Relaxed point defects in Cr3Si4 (I4/mmm)

Each is one defect in a periodic cell, named by the atoms that it adds and removes. Nearby atoms may have rearranged, and its site needn't be the most stable one. Unless it was free, the lattice is the bulk crystal's, which may come from another functional.

In in place of one Cr atom (Cr29InSi40), relaxed in r2SCAN:
70
Lattice="-3.0233 -9.0699 0 -9.0699 3.0233 0 -4.5349 -1.5116 -8.8739" pbc="T T T"
Cr -7.563 -10.572 -8.87
Cr -13.611 -7.562 -8.871
Cr -7.549 -7.55 -8.871
Cr -13.596 -4.541 -8.872
Si -9.069 -6.051 -7.658
Si -12.099 -3.024 -7.658
Si -6.053 -3.035 -7.659
Si -9.07 0.005 -7.657
Si -9.083 -9.055 -7.648
Si -12.091 -6.051 -7.647
Si -15.105 -6.035 -7.649
Si -6.043 -6.045 -7.646
Si -9.071 -3.022 -7.63
Si -12.085 -0.013 -7.648
Si -4.537 -1.509 -6.383
Si -13.608 -7.561 -6.298
Si -10.583 -7.557 -6.312
Si -7.556 -7.556 -6.299
Si -13.602 -4.536 -6.31
Si -10.584 -4.538 -6.309
Si -7.556 -4.539 -6.31
Si -4.535 -4.535 -6.3
Si -10.583 -1.51 -6.31
Si -7.555 -1.509 -6.298
Cr -6 -9.024 -5.197
Cr -12.082 -6.038 -5.161
Cr -9.08 -6.034 -5.164
Cr -6.044 -6.047 -5.163
Cr -6.093 -3.068 -5.202
Cr -12.081 -3.035 -5.163
Cr -9.082 -3.034 -5.17
Cr -12.05 -0.046 -5.199
Cr -9.07 -0.001 -5.164
Cr -6.092 0.048 -5.198
Cr -10.62 -7.522 -3.727
Cr -7.563 -7.534 -3.709
Cr -4.498 -7.521 -3.726
Cr -7.594 -4.573 -3.728
Cr -4.53 -4.56 -3.709
Cr -10.582 -4.536 -3.719
Cr -10.544 -1.548 -3.728
Cr -7.582 -1.514 -3.708
In -4.535 -1.512 -3.743
Cr -10.557 1.516 -3.707
Si -9.086 -6.054 -2.564
Si -12.1 -6.031 -2.564
Si -6.047 -6.046 -2.562
Si -12.077 -3.017 -2.564
Si -9.063 -3.038 -2.567
Si -9.07 0.001 -2.56
Si -5.921 -8.939 -2.53
Si -6.173 -3.154 -2.534
Si -2.893 -3.15 -2.533
Si -6.177 0.126 -2.532
Si -7.562 -7.569 -1.233
Si -4.496 -7.507 -1.196
Si -7.599 -4.583 -1.199
Si -10.579 -4.533 -1.213
Si -4.532 -4.524 -1.234
Si -10.533 -1.552 -1.198
Si -7.547 -1.515 -1.234
Si -1.525 -1.51 -1.231
Si -7.605 1.551 -1.195
Si -4.535 -1.513 -1.12
Cr -6.05 -6.043 -0.001
Cr -6.052 -3.031 -0.01
Cr -3.02 -3.032 -0.013
Cr -9.069 -0.003 -0.001
Cr -6.051 0.001 -0.013
Cr -3.022 0.007 -0.013

In in place of one Si atom (Cr30InSi39), relaxed in r2SCAN:
70
Lattice="-3.0233 -9.0699 0 -9.0699 3.0233 0 -4.5349 -1.5116 -8.8739" pbc="T T T"
Si -9.125 -9.018 -7.685
Si -9.074 -6.051 -7.659
Si -15.064 -5.992 -7.684
Si -12.098 -6.042 -7.658
Si -6.046 -6.047 -7.653
Si -6.1 -3.077 -7.686
Si -12.087 -3.019 -7.659
Si -9.065 -3.028 -7.659
Si -12.038 -0.053 -7.685
Si -9.07 -0.001 -7.653
Si -13.61 -7.555 -6.293
Si -7.561 -7.563 -6.293
Si -10.611 -7.534 -6.308
Si -7.581 -4.565 -6.308
Si -13.58 -4.506 -6.307
Si -10.582 -4.536 -6.313
Si -4.532 -4.53 -6.294
Si -10.552 -1.536 -6.308
Si -7.553 -1.514 -6.294
In -4.535 -1.512 -6.304
Cr -12.086 -6.035 -5.152
Cr -9.081 -6.038 -5.155
Cr -6.046 -6.046 -5.156
Cr -12.081 -3.03 -5.155
Cr -9.077 -3.035 -5.155
Cr -9.07 -0.001 -5.156
Cr -5.963 -8.985 -5.104
Cr -6.131 -3.107 -5.105
Cr -12.009 -0.085 -5.104
Cr -6.131 0.085 -5.105
Cr -10.585 -7.555 -3.716
Cr -7.561 -7.542 -3.711
Cr -4.532 -7.548 -3.716
Cr -4.534 -4.551 -3.711
Cr -10.578 -4.531 -3.72
Cr -7.565 -4.54 -3.715
Cr -10.575 -1.518 -3.714
Cr -7.572 -1.515 -3.711
Cr -4.535 -1.514 -3.676
Cr -10.569 1.511 -3.713
Si -12.095 -6.04 -2.563
Si -9.073 -6.047 -2.565
Si -6.049 -6.046 -2.568
Si -12.088 -3.018 -2.565
Si -9.068 -3.027 -2.566
Si -6.044 -3.023 -2.562
Si -3.024 -3.023 -2.561
Si -9.069 -0.003 -2.567
Si -6.044 -0.004 -2.561
Si -3.03 -0.002 -2.56
Si -7.559 -7.554 -1.226
Si -4.533 -7.559 -1.231
Si -10.585 -4.537 -1.231
Si -7.558 -4.532 -1.226
Si -4.539 -4.539 -1.228
Si -10.579 -1.512 -1.224
Si -7.557 -1.513 -1.228
Si -4.535 -1.517 -1.225
Si -1.504 -1.509 -1.233
Si -7.563 1.516 -1.231
Cr -12.094 -6.045 -0.069
Cr -9.061 -6.045 -0.006
Cr -6.058 -6.038 -0.01
Cr -3.024 -6.036 -0.006
Cr -9.061 -3.014 -0.01
Cr -6.047 -3.025 -0.004
Cr -3.03 -3.035 -0.011
Cr -9.068 -0.011 -0.006
Cr -6.038 -0.008 -0.012
Cr -3.033 0 -0.008
